Relaxed surfaces of TcTi15Pb8O39N (Cm)

Miller indices refer to the conventional cell with roughly a = 10.2 Å, b = 15.0 Å, c = 11.6 Å, beta = 90.0°. A slab's termination, or an adsorbate's site, needn't be the most stable one. Unless it was free, the lattice is the bulk crystal's, which may come from another functional.

A (20-1) slab (3 N, 117 O, 24 Pb, 3 Tc and 45 Ti atoms), relaxed in r2SCAN with the first 64 atoms held:
192
Lattice="14.7085 0 0 -7.0261 12.9219 0 0 0 28.0511" pbc="T T F"
O -1.59 7.457 11.968
O 0.372 10.756 11.968
O 9.349 1.005 12.052
O 11.266 4.229 12.052
Pb 13.949 0.452 12.327
Pb 1.145 3.707 12.327
Pb 3.079 6.914 12.307
Pb 4.973 10.146 12.327
O 1.733 1.149 12.532
O 7.501 10.851 12.532
O 3.675 4.418 12.562
O 5.556 7.582 12.562
Ti 10.304 2.618 12.676
Ti -2.491 5.844 12.66
Tc -0.48 9.03 12.67
Ti 1.358 12.318 12.66
O 6.736 0.404 12.759
O 8.666 3.592 12.783
O 10.545 6.811 12.759
O -2.216 10.062 12.758
O 6.13 2.917 13.661
O 8.048 6.143 13.661
O -4.751 9.373 13.657
O -2.822 12.619 13.657
O -0.715 2.676 13.774
O 1.2 5.841 13.808
O 3.124 9.077 13.808
O 4.99 12.272 13.774
Ti 2.487 0.707 13.994
Ti 4.421 3.941 14.018
Ti 6.332 7.156 14.018
Ti 8.249 10.399 13.994
Ti 5.536 1.066 14.102
Ti 7.485 4.294 14.111
Ti 9.39 7.549 14.102
Ti -3.387 10.758 14.078
N -0.005 8.748 14.192
O 10.708 2.378 14.322
O -2.093 5.653 14.305
O 1.716 12.061 14.305
O 3.841 2.096 14.427
O 7.676 8.546 14.427
O -5.116 11.786 14.427
O 5.775 5.311 14.474
O 1.314 1.432 15.322
O 7.053 11.083 15.322
Ti -0.34 2.415 15.412
O 3.243 4.643 15.354
O 5.153 7.855 15.354
Ti 5.399 12.067 15.412
Ti 1.592 5.617 15.452
Ti 3.509 8.84 15.452
O -2.638 10.313 15.544
O 6.277 0.579 15.564
O 8.243 3.844 15.57
O 10.172 7.131 15.564
Pb 8.858 1.322 15.78
Pb 10.753 4.509 15.78
Pb -2.143 7.755 15.826
Pb -0.155 11.1 15.826
O 13.444 0.752 15.954
O 0.647 3.999 16.083
O 2.55 7.229 16.074
O 4.479 10.443 16.083
O 7.722 1.926 7.418
O 9.679 5.218 7.418
O -3.094 8.416 7.507
O -1.189 11.619 7.507
Pb 12.241 1.467 7.729
Pb 1.342 7.947 7.727
Pb -0.708 4.764 7.812
Pb 3.159 11.269 7.812
O -0.268 2.16 7.94
O 1.789 5.679 7.915
O 3.548 8.638 7.915
O 5.657 12.126 7.94
Ti 6.459 0.487 7.984
Tc 8.581 3.643 7.983
Ti 10.34 7.015 7.984
Ti -2.441 10.196 8.02
O 4.907 1.435 8.099
O 8.766 7.925 8.099
O 6.98 4.595 8.22
O -3.993 11.119 8.186
O 4.243 4.052 9.009
O 6.149 7.259 9.009
O 10.378 0.275 9.129
O 2.329 0.795 9.105
O 12.398 3.674 9.129
O -0.542 6.684 9.1
O 1.551 10.205 9.1
O 8.097 10.496 9.105
Ti 3.773 2.15 9.326
Ti 2.626 5.036 9.349
Ti 4.512 8.209 9.349
Ti 7.596 8.58 9.326
Ti 0.692 1.752 9.384
Ti 5.738 5.333 9.356
Ti 6.474 11.477 9.384
Ti -5.153 11.808 9.421
N 9.092 3.339 9.502
O 1.93 3.232 9.611
O 5.765 9.682 9.611
O 6.911 0.284 9.654
O 10.735 6.715 9.654
O -1.983 9.923 9.695
O 3.899 6.426 9.801
O -6.956 12.88 9.825
O 1.454 5.669 10.747
O 3.397 8.937 10.747
Ti 10.72 0.175 10.848
O 4.542 1.776 10.819
O -0.441 2.45 10.774
Ti 12.649 3.421 10.848
Ti -0.18 6.627 10.81
O 8.292 8.083 10.819
Ti 1.775 9.915 10.81
O 5.319 12.139 10.774
O 6.437 4.918 10.852
O -4.406 11.364 10.894
Pb 6.896 2.317 11.118
Pb 8.941 5.757 11.118
Pb -3.778 8.857 11.056
Pb -1.904 12.01 11.056
O 0.805 8.266 11.239
O 11.663 1.81 11.364
O -1.093 5.008 11.453
O 2.761 11.489 11.453
O -1.732 3.26 16.623
O 3.991 12.887 16.623
O 0.212 6.434 16.706
O 2.131 9.663 16.706
Pb 2.908 2.637 17.089
Pb 4.855 5.858 17.093
Pb 6.755 9.108 17.089
Pb -6.028 12.328 17.061
O 3.514 0.06 17.308
Tc 12.108 1.546 17.298
O 10.382 2.572 17.325
O 5.469 3.308 17.299
Ti -0.761 4.827 17.254
O -2.382 5.819 17.335
O 7.388 6.537 17.299
Ti 1.16 8.055 17.257
O -0.45 9.012 17.339
O 9.309 9.806 17.308
Ti 3.078 11.284 17.254
O 1.432 12.235 17.335
O 1.099 1.539 18.421
O 8.009 1.777 18.427
O 3.003 4.764 18.427
O 9.947 5.037 18.427
O 4.932 8.008 18.427
O -2.861 8.268 18.366
O 6.856 11.221 18.421
O -0.948 11.486 18.366
Ti 9.292 3.221 18.732
Ti -1.594 9.692 18.743
Ti 7.334 0.013 18.752
Ti 6.179 2.89 18.79
Ti 8.096 6.113 18.79
Ti 11.174 6.473 18.752
Ti -4.694 9.365 18.795
Ti -2.787 12.572 18.795
N 12.508 1.308 18.862
O -0.494 4.649 18.978
O 1.47 7.87 18.98
O 3.362 11.135 18.978
O 5.714 0.96 19.084
O 7.657 4.192 19.066
O 9.568 7.443 19.084
O -3.21 10.653 19.117
O 3.07 0.359 19.999
O 5 3.593 19.988
O 6.914 6.813 19.988
O 8.834 10.053 19.999
Ti 1.507 1.289 20.103
O 10.235 2.659 20.144
Ti 3.432 4.516 20.105
Ti 5.354 7.75 20.105
Ti 7.27 10.982 20.103
O -2.619 5.934 20.199
O -0.667 9.141 20.165
O 1.218 12.389 20.199
Pb -0.213 6.732 20.293
Pb 1.667 9.893 20.293
Pb 10.451 0.202 20.365
Pb 12.498 3.644 20.365
O 2.157 3.094 20.593
O 4.071 6.324 20.59
O 5.995 9.549 20.593
O -6.792 12.782 20.585
